Relaxed structures from a DFT study of interstitial Si at the Si core of the basal 90° Shockley partial in SiC (P63mc)

They can include metastable forms and reference structures, such as a clean host or a free molecule. Learned potentials proposed many of the starting structures, and made any amorphous part.

The defect in the dipole's cell (C448Si449, charge +1, net moment 1 μB), relaxed in r2SCAN:
897
Lattice="19.5527 -20.1928 -1.5565 17.7566 20.1928 1.5522 0 0 12.3107" pbc="T T T"
Si 8.973 -2.386 -0.184
C 8.888 -5.504 -0.064
C 17.594 -17.961 -0.018
Si 19.385 -17.339 -0.012
C 19.463 -15.446 -0.014
Si 15.953 -14.785 -0.018
Si 21.251 -14.823 -0.013
C 15.976 -12.898 -0.015
C 21.287 -12.921 -0.014
Si 14.213 -12.264 -0.015
Si 19.517 -12.286 -0.013
Si 24.855 -12.313 -0.02
C 14.206 -10.395 -0.015
C 19.521 -10.395 -0.012
C 24.865 -10.402 -0.014
Si 12.43 -9.786 -0.017
Si 17.743 -9.763 -0.012
Si 23.082 -9.762 -0.012
Si 28.434 -9.767 -0.016
C 12.41 -7.914 -0.02
C 17.718 -7.871 -0.01
C 23.07 -7.852 -0.007
C 28.442 -7.835 -0.01
Si 8.882 -7.351 -0.037
Si 14.169 -7.28 -0.012
Si 19.486 -7.242 -0.007
Si 24.851 -7.214 -0.008
Si 30.236 -7.212 -0.018
C 14.127 -5.404 -0.007
C 19.431 -5.352 -0.003
C 24.817 -5.305 -0.003
C 30.263 -5.291 -0.022
Si 10.642 -4.886 -0.019
Si 5.409 -4.812 -0.022
Si 15.87 -4.747 -0.003
Si 21.194 -4.71 -0.002
Si 26.604 -4.664 -0.003
Si 32.088 -4.69 -0.014
C 10.651 -3.055 -0.008
C 5.492 -2.927 -0.02
C 15.768 -2.857 0.007
C 21.077 -2.814 0.001
C 32.175 -2.788 -0.023
C 26.536 -2.746 0.006
Si 13.983 -2.253 0.007
Si 3.793 -2.238 0.009
Si 19.255 -2.2 0.005
Si 24.646 -2.136 0.016
Si 30.394 -2.083 -0.027
C 13.779 -0.366 0.032
C 19.043 -0.314 0.011
C 24.296 -0.255 -0.007
C 36.023 -0.302 -0.01
C 4.059 -0.346 0.069
Si 5.936 0.243 0.122
Si 11.986 0.229 0.073
C 28.442 -0.359 0.893
Si 9.404 0.204 1.202
C 8.072 -3.028 1.363
Si 30.027 0.43 1.42
C 8.968 2.095 1.414
C 20.241 -17.979 1.53
C 22.125 -15.466 1.527
C 16.813 -15.429 1.521
Si 23.925 -14.852 1.521
Si 18.593 -14.805 1.523
C 13.33 -12.876 1.522
C 18.627 -12.91 1.525
C 23.956 -12.941 1.521
Si 16.862 -12.276 1.524
Si 22.181 -12.297 1.525
C 11.55 -10.408 1.522
C 16.861 -10.395 1.526
C 22.19 -10.397 1.527
C 27.54 -10.412 1.522
Si 9.773 -9.805 1.519
Si 15.086 -9.771 1.525
Si 20.408 -9.763 1.528
Si 25.76 -9.761 1.526
C 9.764 -7.942 1.509
C 15.062 -7.89 1.525
C 20.388 -7.863 1.532
C 25.759 -7.838 1.531
Si 11.528 -7.322 1.524
Si 16.822 -7.255 1.53
Si 22.163 -7.231 1.532
Si 27.546 -7.198 1.533
C 6.256 -5.457 1.514
C 11.507 -5.463 1.529
C 16.769 -5.37 1.535
C 22.114 -5.333 1.537
C 27.549 -5.269 1.54
Si 8.029 -4.876 1.456
Si 13.239 -4.785 1.531
Si 18.521 -4.727 1.537
Si 23.887 -4.688 1.538
Si 29.393 -4.679 1.538
C 2.892 -2.872 1.54
C 13.164 -2.895 1.545
C 18.406 -2.833 1.543
C 23.772 -2.786 1.542
C 29.46 -2.783 1.535
Si 6.373 -2.358 1.525
Si 11.393 -2.31 1.527
Si 16.602 -2.216 1.548
Si 21.928 -2.18 1.544
Si 27.63 -2.247 1.469
Si 33.126 -2.173 1.521
C 1.352 -0.317 1.548
C 21.686 -0.294 1.547
C 33.397 -0.279 1.51
Si 19.88 0.328 1.549
Si 35.19 0.339 1.529
Si 24.971 0.498 1.539
C 3.36 2.194 1.549
C 19.721 2.22 1.549
C 30.099 2.319 1.523
Si 5.187 2.796 1.543
Si 10.751 2.757 1.517
Si 21.462 2.866 1.549
Si 31.884 2.913 1.525
C 5.252 4.697 1.535
C 10.688 4.66 1.532
C 16.065 4.713 1.546
C 21.395 4.748 1.547
C 31.934 4.794 1.532
Si 7.059 5.306 1.508
Si 12.468 5.316 1.541
Si 17.833 5.357 1.546
Si 23.144 5.402 1.549
Si 28.431 5.461 1.54
C 7.079 7.228 1.527
C 12.444 7.227 1.542
C 17.797 7.251 1.545
C 23.118 7.279 1.544
C 28.425 7.322 1.537
Si 10.655 7.852 1.538
Si 16.011 7.871 1.544
Si 21.34 7.888 1.544
Si 26.652 7.918 1.541
C 10.659 9.771 1.542
C 16.007 9.766 1.544
C 21.329 9.764 1.542
C 26.644 9.776 1.534
Si 14.229 10.402 1.544
Si 19.558 10.396 1.543
Si 24.867 10.384 1.538
C 14.252 12.31 1.546
C 19.572 12.286 1.543
C 24.865 12.25 1.533
Si 16.042 12.929 1.546
Si 21.348 12.898 1.541
C 16.098 14.824 1.547
C 21.39 14.78 1.542
Si 17.895 15.449 1.548
Si 16.264 17.995 1.549
C 11.152 -0.42 1.594
C 16.383 -0.331 1.566
Si 3.159 0.302 1.566
Si 14.562 0.286 1.588
C 14.378 2.179 1.554
C 24.928 2.35 1.552
Si 16.147 2.823 1.551
Si 26.692 2.92 1.569
C 26.681 4.798 1.553
C 18.01 17.346 1.553
C 6.747 -0.523 1.757
Si 27.062 -0.091 1.969
C 8.277 -0.527 2.471
Si 8.807 -2.357 2.906
Si 8.881 -7.338 3.043
C 8.877 -5.479 3.019
Si 10.616 -4.83 3.049
C 30.768 -0.234 2.99
Si 32.56 0.367 3.034
Si 7.944 2.718 2.972
C 7.956 4.641 3.026
C 17.582 -17.962 3.058
Si 19.376 -17.34 3.064
C 19.458 -15.447 3.063
Si 15.959 -14.776 3.062
Si 21.247 -14.823 3.064
C 15.98 -12.894 3.063
C 21.284 -12.921 3.063
Si 14.212 -12.271 3.064
Si 19.514 -12.287 3.064
Si 24.857 -12.315 3.058
C 14.207 -10.401 3.064
C 19.52 -10.396 3.067
C 24.866 -10.403 3.064
Si 12.433 -9.791 3.06
Si 17.742 -9.765 3.066
Si 23.083 -9.762 3.067
Si 28.433 -9.766 3.064
C 12.417 -7.925 3.057
C 17.717 -7.873 3.069
C 23.072 -7.85 3.071
C 28.441 -7.836 3.072
Si 14.171 -7.281 3.063
Si 19.486 -7.243 3.071
Si 24.853 -7.211 3.071
Si 30.236 -7.215 3.078
C 14.13 -5.405 3.066
C 19.43 -5.352 3.076
C 24.82 -5.3 3.075
C 30.263 -5.299 3.089
Si 5.41 -4.818 3.063
Si 15.869 -4.745 3.074
Si 21.193 -4.712 3.077
Si 26.61 -4.651 3.086
Si 32.087 -4.696 3.072
C 5.497 -2.941 3.072
C 10.574 -2.936 3.057
C 15.765 -2.852 3.083
C 21.074 -2.817 3.082
C 32.171 -2.793 3.072
C 26.55 -2.718 3.089
Si 3.788 -2.248 3.079
Si 13.974 -2.246 3.089
Si 19.253 -2.199 3.083
Si 24.643 -2.137 3.073
Si 30.391 -2.113 3.066
C 3.976 -0.35 3.108
C 13.693 -0.365 3.144
C 19.036 -0.315 3.083
C 24.291 -0.256 3.101
C 36.019 -0.302 3.076
Si 5.769 0.24 3.145
Si 0.518 0.322 3.093
Si 17.235 0.312 3.092
Si 22.487 0.352 3.102
C 6.072 2.131 3.066
C 11.66 2.12 3.088
C 17.064 2.205 3.087
C 22.347 2.244 3.093
C 32.716 2.261 3.063
Si 2.496 2.831 3.091
Si 13.449 2.783 3.093
Si 18.817 2.845 3.086
Si 24.068 2.923 3.106
Si 34.498 2.875 3.068
Si 29.306 3.01 3.081
C 13.376 4.682 3.083
C 18.738 4.731 3.084
C 24.032 4.791 3.094
C 29.312 4.857 3.073
Si 9.76 5.278 3.066
Si 15.154 5.336 3.085
Si 20.496 5.375 3.084
Si 25.787 5.431 3.088
Si 31.082 5.447 3.073
C 9.759 7.207 3.076
C 15.121 7.24 3.083
C 20.462 7.262 3.082
C 25.773 7.299 3.078
Si 7.979 7.859 3.069
Si 13.333 7.86 3.083
Si 18.681 7.879 3.082
Si 23.995 7.901 3.08
Si 29.313 7.924 3.076
C 13.332 9.767 3.083
C 18.672 9.765 3.082
C 23.985 9.767 3.077
Si 11.554 10.416 3.081
Si 16.898 10.4 3.083
Si 22.211 10.39 3.08
C 11.569 12.342 3.085
C 16.919 12.298 3.084
C 22.217 12.269 3.079
Si 18.701 12.918 3.083
Si 23.99 12.869 3.072
Si 13.368 12.95 3.084
C 18.755 14.807 3.085
C 13.413 14.852 3.085
Si 20.541 15.427 3.083
Si 15.226 15.466 3.086
C 15.334 17.365 3.086
Si 18.917 17.979 3.093
Si 11.816 0.22 3.189
C 27.556 2.404 3.18
Si 27.861 0.65 3.845
Si 8.34 0.213 4.293
C 8.058 -3.007 4.496
Si 30.021 0.542 4.507
C 8.797 2.081 4.503
C 20.236 -17.978 4.602
C 22.123 -15.465 4.601
C 16.811 -15.431 4.601
Si 23.924 -14.851 4.596
Si 18.592 -14.807 4.603
C 13.324 -12.887 4.601
C 18.626 -12.912 4.604
C 23.955 -12.94 4.596
Si 16.861 -12.277 4.603
Si 22.181 -12.297 4.602
C 11.55 -10.407 4.599
C 16.86 -10.395 4.605
C 22.19 -10.397 4.605
C 27.539 -10.413 4.599
Si 9.773 -9.805 4.593
Si 15.085 -9.771 4.602
Si 20.409 -9.762 4.606
Si 25.76 -9.761 4.604
C 9.764 -7.944 4.581
C 15.06 -7.889 4.603
C 20.389 -7.862 4.609
C 25.759 -7.836 4.61
Si 11.527 -7.32 4.587
Si 16.821 -7.254 4.607
Si 22.165 -7.228 4.611
Si 27.545 -7.194 4.613
C 6.257 -5.462 4.596
C 11.505 -5.457 4.582
C 16.767 -5.37 4.612
C 22.117 -5.33 4.616
C 27.535 -5.26 4.627
Si 8.02 -4.867 4.555
Si 13.245 -4.796 4.605
Si 18.52 -4.727 4.615
Si 23.893 -4.681 4.619
Si 29.336 -4.614 4.611
C 2.894 -2.866 4.62
C 13.179 -2.917 4.616
C 18.404 -2.834 4.621
C 23.79 -2.777 4.626
C 29.329 -2.625 4.61
Si 11.412 -2.363 4.628
Si 6.378 -2.299 4.608
Si 16.603 -2.216 4.622
Si 21.927 -2.177 4.624
Si 33.128 -2.175 4.601
C 1.366 -0.317 4.64
C 16.395 -0.33 4.63
C 21.647 -0.298 4.622
C 33.357 -0.279 4.591
Si 14.587 0.288 4.644
Si 19.859 0.328 4.625
Si 35.166 0.34 4.607
C 3.373 2.188 4.633
C 14.393 2.181 4.626
C 19.71 2.221 4.626
C 24.948 2.291 4.644
C 30.16 2.393 4.614
Si 10.682 2.685 4.6
Si 5.207 2.781 4.627
Si 16.154 2.826 4.626
Si 21.449 2.869 4.626
Si 31.911 2.946 4.609
C 10.655 4.62 4.612
C 5.259 4.686 4.615
C 16.069 4.715 4.623
C 21.39 4.752 4.623
C 26.658 4.85 4.647
C 31.948 4.814 4.611
Si 7.066 5.292 4.588
Si 12.451 5.296 4.618
Si 17.836 5.358 4.623
Si 23.136 5.418 4.622
Si 28.429 5.454 4.621
C 7.082 7.22 4.604
C 12.436 7.216 4.619
C 17.798 7.252 4.622
C 23.115 7.29 4.619
C 28.428 7.318 4.617
Si 10.653 7.852 4.615
Si 16.013 7.871 4.621
Si 21.337 7.892 4.62
Si 26.651 7.915 4.617
C 10.658 9.771 4.619
C 16.007 9.766 4.621
C 21.327 9.767 4.619
C 26.643 9.773 4.61
Si 14.23 10.404 4.621
Si 19.556 10.397 4.621
Si 24.868 10.386 4.614
C 14.252 12.312 4.622
C 19.571 12.286 4.621
C 24.867 12.255 4.61
Si 16.042 12.93 4.622
Si 21.346 12.898 4.619
C 16.097 14.825 4.624
C 21.389 14.778 4.62
Si 17.895 15.451 4.624
C 18.008 17.349 4.63
Si 16.261 17.995 4.627
Si 27.365 -2.073 4.682
C 6.596 -0.403 4.686
Si 3.187 0.297 4.666
Si 25.056 0.391 4.669
Si 26.652 3.004 4.682
C 11.022 -0.534 4.838
C 26.799 -0.251 4.991
C 9.482 -0.555 5.514
Si 8.973 -2.386 5.971
C 17.589 -17.963 6.135
Si 19.382 -17.341 6.142
C 19.461 -15.448 6.141
Si 15.948 -14.789 6.138
Si 21.25 -14.824 6.142
C 15.973 -12.901 6.14
C 21.286 -12.922 6.141
Si 14.209 -12.27 6.138
Si 19.516 -12.287 6.141
Si 24.855 -12.313 6.135
C 14.205 -10.399 6.139
C 19.521 -10.395 6.143
C 24.865 -10.402 6.142
Si 12.43 -9.785 6.137
Si 17.743 -9.763 6.143
Si 23.083 -9.76 6.144
Si 28.434 -9.769 6.139
C 12.41 -7.914 6.134
C 17.718 -7.872 6.146
C 23.072 -7.849 6.149
C 28.444 -7.84 6.146
Si 8.882 -7.351 6.118
Si 14.169 -7.279 6.142
Si 19.486 -7.242 6.148
Si 24.854 -7.209 6.15
Si 30.236 -7.213 6.138
C 8.889 -5.503 6.091
C 14.127 -5.404 6.148
C 30.262 -5.291 6.134
Si 10.643 -4.886 6.136
Si 5.409 -4.812 6.133
Si 32.085 -4.693 6.142
C 10.651 -3.055 6.148
C 5.493 -2.927 6.135
C 32.168 -2.787 6.135
Si 30.386 -2.117 6.126
C 36.007 -0.302 6.145
C 30.686 -0.223 6.084
Si 32.525 0.374 6.121
C 11.687 2.122 6.144
C 32.713 2.26 6.146
Si 7.955 2.722 6.09
C 7.96 4.644 6.126
Si 9.76 5.282 6.145
Si 7.979 7.859 6.146
C 19.429 -5.352 6.153
C 24.823 -5.297 6.158
Si 15.87 -4.747 6.152
Si 21.191 -4.711 6.155
Si 26.612 -4.642 6.185
C 15.769 -2.856 6.162
C 21.069 -2.816 6.16
C 26.552 -2.713 6.245
Si 13.984 -2.252 6.162
Si 3.794 -2.238 6.164
Si 19.249 -2.198 6.161
Si 24.625 -2.123 6.19
C 13.78 -0.365 6.187
C 4.061 -0.346 6.224
C 19.027 -0.313 6.169
C 24.199 -0.257 6.168
Si 11.987 0.23 6.229
Si 0.504 0.323 6.164
Si 17.221 0.312 6.176
Si 22.451 0.352 6.164
C 6.103 2.139 6.182
C 17.059 2.205 6.169
C 22.331 2.249 6.163
C 27.504 2.352 6.225
Si 2.492 2.833 6.164
Si 13.462 2.795 6.157
Si 18.813 2.844 6.166
Si 24.045 2.946 6.162
Si 34.496 2.872 6.152
Si 29.27 2.954 6.165
C 13.381 4.689 6.158
C 18.736 4.731 6.163
C 24.021 4.811 6.158
C 29.293 4.822 6.159
Si 15.158 5.339 6.16
Si 20.494 5.376 6.163
Si 31.068 5.431 6.151
Si 25.771 5.462 6.172
C 9.76 7.209 6.153
C 15.124 7.241 6.16
C 20.462 7.264 6.16
C 25.766 7.321 6.161
Si 13.334 7.859 6.157
Si 18.68 7.88 6.161
Si 23.989 7.91 6.159
Si 29.312 7.926 6.153
C 13.335 9.765 6.158
C 18.671 9.766 6.16
C 23.981 9.773 6.154
Si 11.557 10.41 6.159
Si 16.898 10.4 6.16
Si 22.209 10.393 6.157
C 11.576 12.328 6.164
C 16.919 12.299 6.161
C 22.216 12.27 6.156
Si 13.37 12.947 6.162
Si 18.7 12.919 6.16
Si 23.99 12.867 6.151
C 13.418 14.849 6.164
C 18.755 14.809 6.163
Si 20.541 15.43 6.162
Si 15.227 15.466 6.163
C 15.334 17.367 6.164
Si 18.917 17.98 6.173
Si 5.937 0.243 6.277
Si 27.113 0.548 6.621
Si 9.405 0.204 7.357
C 8.072 -3.028 7.518
Si 8.029 -4.876 7.612
Si 25.019 0.548 7.635
C 8.968 2.095 7.569
C 20.243 -17.979 7.683
C 22.126 -15.466 7.682
C 16.814 -15.428 7.676
Si 23.925 -14.852 7.676
Si 18.594 -14.805 7.678
C 13.327 -12.877 7.678
C 18.627 -12.91 7.68
C 23.956 -12.941 7.676
Si 16.862 -12.276 7.678
Si 22.181 -12.297 7.68
C 11.549 -10.405 7.677
C 16.861 -10.395 7.68
C 22.191 -10.396 7.682
C 27.54 -10.413 7.677
Si 9.772 -9.803 7.676
Si 15.085 -9.771 7.679
Si 20.408 -9.763 7.683
Si 25.76 -9.762 7.681
C 9.764 -7.94 7.665
C 15.061 -7.89 7.68
C 20.388 -7.863 7.686
C 25.761 -7.838 7.686
Si 11.528 -7.322 7.679
Si 16.821 -7.255 7.685
Si 22.163 -7.231 7.688
Si 27.55 -7.202 7.688
C 6.256 -5.456 7.67
C 11.507 -5.462 7.684
C 16.768 -5.37 7.69
C 22.111 -5.335 7.693
C 27.559 -5.283 7.696
Si 13.239 -4.785 7.686
Si 18.52 -4.726 7.693
Si 23.882 -4.685 7.695
Si 29.387 -4.667 7.687
C 2.892 -2.872 7.694
C 13.164 -2.895 7.7
C 18.403 -2.833 7.701
C 23.756 -2.788 7.704
C 29.458 -2.765 7.686
Si 6.374 -2.358 7.68
Si 11.393 -2.31 7.683
Si 16.601 -2.215 7.705
Si 21.916 -2.177 7.702
Si 33.12 -2.174 7.68
Si 27.657 -2.132 7.736
C 11.153 -0.42 7.749
C 1.354 -0.317 7.698
C 16.381 -0.33 7.725
C 21.651 -0.295 7.707
C 33.355 -0.278 7.662
Si 3.16 0.302 7.718
Si 14.561 0.286 7.745
Si 19.863 0.329 7.709
Si 35.171 0.339 7.68
Si 29.959 0.407 7.659
C 3.36 2.194 7.703
C 14.377 2.179 7.71
C 19.712 2.222 7.705
C 30.096 2.293 7.694
C 24.893 2.407 7.715
Si 5.188 2.796 7.698
Si 10.752 2.757 7.672
Si 16.147 2.823 7.707
Si 21.452 2.87 7.704
Si 31.876 2.903 7.686
Si 26.642 3.025 7.729
C 5.252 4.696 7.689
C 10.688 4.66 7.687
C 16.065 4.714 7.702
C 21.389 4.753 7.704
C 31.926 4.785 7.69
C 26.659 4.867 7.716
Si 7.059 5.306 7.663
Si 12.469 5.316 7.697
Si 17.834 5.357 7.702
Si 23.136 5.414 7.705
Si 28.426 5.469 7.691
C 7.079 7.228 7.682
C 12.444 7.226 7.697
C 17.797 7.252 7.7
C 23.115 7.289 7.699
C 28.426 7.329 7.691
Si 10.656 7.851 7.694
Si 16.012 7.871 7.7
Si 21.337 7.892 7.699
Si 26.649 7.927 7.696
C 10.659 9.769 7.697
C 16.007 9.766 7.699
C 21.327 9.767 7.697
C 26.643 9.782 7.689
Si 14.23 10.402 7.699
Si 19.556 10.398 7.698
Si 24.865 10.387 7.693
C 14.252 12.31 7.701
C 19.572 12.288 7.699
C 24.865 12.252 7.688
Si 16.041 12.93 7.701
Si 21.347 12.9 7.696
C 16.096 14.826 7.702
C 21.39 14.781 7.697
Si 17.894 15.45 7.703
C 18.005 17.348 7.708
Si 16.258 17.995 7.703
C 28.212 -0.266 7.833
C 6.747 -0.523 7.912
C 8.278 -0.527 8.627
Si 8.808 -2.357 9.061
Si 7.944 2.718 9.127
C 17.594 -17.96 9.212
Si 19.383 -17.337 9.219
C 19.461 -15.445 9.218
Si 15.964 -14.771 9.216
Si 21.249 -14.821 9.219
C 15.982 -12.89 9.218
C 21.286 -12.92 9.218
Si 14.214 -12.267 9.217
Si 19.516 -12.286 9.219
Si 24.857 -12.315 9.213
C 14.208 -10.398 9.218
C 19.52 -10.395 9.221
C 24.866 -10.403 9.219
Si 12.432 -9.79 9.216
Si 17.742 -9.764 9.221
Si 23.084 -9.761 9.222
Si 28.435 -9.769 9.218
C 12.417 -7.924 9.213
C 17.717 -7.873 9.223
C 23.073 -7.85 9.225
C 28.445 -7.841 9.226
Si 8.881 -7.338 9.199
Si 14.171 -7.281 9.218
Si 19.485 -7.243 9.226
Si 24.855 -7.21 9.225
Si 30.236 -7.212 9.23
C 8.877 -5.479 9.174
C 14.13 -5.405 9.221
C 19.429 -5.353 9.231
C 24.825 -5.298 9.227
C 30.264 -5.29 9.239
Si 5.41 -4.818 9.219
Si 10.616 -4.83 9.205
Si 15.869 -4.745 9.229
Si 21.191 -4.712 9.232
Si 32.089 -4.694 9.228
Si 26.615 -4.644 9.216
C 5.498 -2.941 9.227
C 10.574 -2.936 9.213
C 15.764 -2.853 9.24
C 21.069 -2.817 9.241
C 32.179 -2.79 9.232
C 26.558 -2.713 9.198
Si 3.788 -2.248 9.234
Si 13.974 -2.246 9.245
Si 19.251 -2.2 9.241
Si 24.654 -2.123 9.207
Si 30.405 -2.112 9.229
C 19.035 -0.315 9.248
C 36.026 -0.302 9.217
C 24.321 -0.238 9.193
C 30.771 -0.225 9.195
Si 0.522 0.322 9.24
Si 22.505 0.358 9.223
Si 32.567 0.373 9.215
C 6.072 2.131 9.221
C 11.66 2.12 9.244
C 17.064 2.205 9.245
C 22.339 2.249 9.245
C 32.723 2.263 9.221
Si 2.497 2.831 9.244
Si 13.449 2.783 9.249
Si 18.816 2.845 9.243
Si 34.503 2.876 9.225
Si 29.298 3.008 9.223
C 7.956 4.641 9.181
C 13.376 4.682 9.239
C 18.738 4.731 9.242
C 29.302 4.855 9.225
Si 9.76 5.278 9.221
Si 15.154 5.336 9.241
Si 20.495 5.377 9.242
Si 31.078 5.445 9.229
Si 25.771 5.467 9.248
C 9.759 7.207 9.231
C 15.122 7.24 9.239
C 20.462 7.264 9.239
C 25.766 7.325 9.238
Si 7.979 7.859 9.225
Si 13.333 7.86 9.238
Si 18.681 7.88 9.239
Si 23.988 7.912 9.238
Si 29.313 7.929 9.229
C 13.333 9.767 9.238
C 18.672 9.766 9.237
C 23.981 9.774 9.233
Si 11.554 10.416 9.237
Si 16.898 10.4 9.238
Si 22.208 10.394 9.235
C 11.57 12.342 9.24
C 16.919 12.298 9.239
C 22.216 12.272 9.234
Si 18.7 12.918 9.238
Si 23.989 12.87 9.227
Si 13.368 12.95 9.239
C 18.755 14.808 9.24
C 13.413 14.854 9.24
Si 20.541 15.427 9.238
Si 15.225 15.467 9.241
C 15.33 17.368 9.242
Si 18.917 17.979 9.246
C 3.976 -0.35 9.262
C 13.692 -0.365 9.301
Si 5.769 0.24 9.3
Si 11.816 0.22 9.345
Si 17.235 0.312 9.253
C 27.531 2.388 9.257
Si 24.047 2.948 9.258
C 24.023 4.813 9.254
Si 27.728 0.567 9.382
Si 8.34 0.213 10.448
C 9.765 -7.944 10.737
Si 11.527 -7.32 10.743
C 11.505 -5.457 10.738
Si 8.02 -4.867 10.711
C 8.057 -3.007 10.651
C 26.791 -0.265 10.692
C 33.416 -0.28 10.732
Si 30.042 0.571 10.721
C 8.797 2.081 10.658
Si 7.066 5.292 10.743
C 20.241 -17.977 10.758
C 22.125 -15.464 10.757
C 16.819 -15.425 10.755
Si 23.924 -14.85 10.751
Si 18.597 -14.803 10.758
C 13.33 -12.874 10.757
C 18.628 -12.909 10.759
C 23.956 -12.94 10.752
Si 16.863 -12.275 10.758
Si 22.181 -12.297 10.757
C 11.55 -10.407 10.755
C 16.861 -10.393 10.76
C 22.19 -10.397 10.76
C 27.539 -10.413 10.755
Si 9.773 -9.805 10.751
Si 15.086 -9.769 10.758
Si 20.409 -9.762 10.761
Si 25.76 -9.761 10.758
C 15.06 -7.888 10.759
C 20.39 -7.861 10.764
C 25.76 -7.837 10.763
Si 16.821 -7.254 10.763
Si 22.165 -7.228 10.765
Si 27.546 -7.195 10.761
C 6.257 -5.462 10.751
C 16.767 -5.37 10.768
C 22.119 -5.329 10.769
C 27.537 -5.264 10.764
Si 13.245 -4.796 10.76
Si 18.52 -4.727 10.771
Si 23.894 -4.679 10.766
Si 29.341 -4.612 10.764
C 2.895 -2.866 10.775
C 13.178 -2.917 10.772
C 18.403 -2.835 10.778
C 23.798 -2.77 10.767
C 29.336 -2.62 10.758
Si 11.412 -2.363 10.783
Si 6.377 -2.299 10.763
Si 16.603 -2.217 10.779
Si 21.937 -2.178 10.772
Si 33.143 -2.171 10.76
Si 27.375 -2.098 10.768
C 6.595 -0.403 10.842
C 1.368 -0.317 10.792
C 16.396 -0.331 10.788
C 21.689 -0.295 10.769
Si 3.187 0.298 10.82
Si 14.587 0.288 10.801
Si 19.879 0.328 10.779
Si 35.197 0.34 10.754
Si 25.072 0.409 10.753
C 3.374 2.188 10.787
C 14.393 2.181 10.783
C 19.715 2.221 10.783
C 24.956 2.301 10.778
C 30.168 2.419 10.756
Si 10.682 2.685 10.756
Si 5.208 2.781 10.782
Si 16.155 2.826 10.782
Si 21.453 2.868 10.783
Si 26.657 3.016 10.782
Si 31.924 2.956 10.761
C 10.655 4.619 10.767
C 5.26 4.686 10.77
C 16.069 4.715 10.779
C 21.391 4.752 10.782
C 31.953 4.823 10.766
C 26.662 4.856 10.777
Si 12.451 5.296 10.774
Si 17.836 5.358 10.78
Si 23.136 5.421 10.785
Si 28.43 5.468 10.77
C 7.082 7.22 10.76
C 12.436 7.215 10.774
C 17.798 7.253 10.778
C 23.114 7.292 10.78
C 28.427 7.327 10.769
Si 10.654 7.852 10.77
Si 16.013 7.871 10.777
Si 21.337 7.893 10.778
Si 26.65 7.921 10.776
C 10.659 9.77 10.774
C 16.007 9.766 10.776
C 21.327 9.768 10.775
C 26.642 9.777 10.768
Si 14.23 10.404 10.776
Si 19.556 10.398 10.776
Si 24.867 10.388 10.771
C 14.252 12.312 10.777
C 19.571 12.287 10.776
C 24.866 12.256 10.766
Si 16.042 12.93 10.777
Si 21.346 12.898 10.774
C 16.098 14.825 10.778
C 21.389 14.779 10.775
Si 17.896 15.45 10.78
C 18.01 17.348 10.784
Si 16.263 17.995 10.78
C 11.021 -0.534 10.993
C 9.481 -0.555 11.669
Si 27.854 0.612 11.866
C 30.86 -0.208 12.214
Si 7.955 2.722 12.246
Si 0.512 0.324 12.319
Si 17.229 0.312 12.33
Si 22.496 0.353 12.31
Si 32.613 0.378 12.262
C 6.103 2.14 12.338
C 11.687 2.122 12.299
C 17.062 2.204 12.324
C 22.351 2.245 12.318
C 32.733 2.271 12.297
C 27.55 2.384 12.279
Si 2.494 2.834 12.32
Si 13.461 2.795 12.312
Si 18.817 2.843 12.322
Si 24.069 2.931 12.312
Si 34.51 2.881 12.305
Si 29.304 3.017 12.298
C 7.96 4.644 12.281
C 13.38 4.689 12.314
C 18.738 4.73 12.32
C 24.033 4.796 12.316
C 29.309 4.861 12.309
Si 9.76 5.282 12.301
Si 15.157 5.34 12.315
Si 20.496 5.374 12.32
Si 25.787 5.437 12.329
Si 31.082 5.45 12.306
C 9.76 7.209 12.308
C 15.123 7.241 12.315
C 20.462 7.262 12.317
C 25.772 7.304 12.318
Si 7.979 7.859 12.302
Si 13.334 7.859 12.312
Si 18.681 7.879 12.317
Si 23.994 7.903 12.317
Si 29.313 7.927 12.31
C 13.334 9.765 12.314
C 18.672 9.765 12.316
C 23.984 9.768 12.311
Si 11.556 10.411 12.314
Si 16.898 10.4 12.316
Si 22.211 10.39 12.313
C 11.576 12.33 12.317
C 16.919 12.298 12.316
C 22.217 12.269 12.312
Si 13.371 12.948 12.317
Si 18.701 12.918 12.316
Si 23.991 12.867 12.307
C 13.42 14.849 12.319
C 18.755 14.809 12.318
Si 20.541 15.43 12.317
Si 15.23 15.465 12.319
C 15.344 17.363 12.32
Si 18.919 17.98 12.327
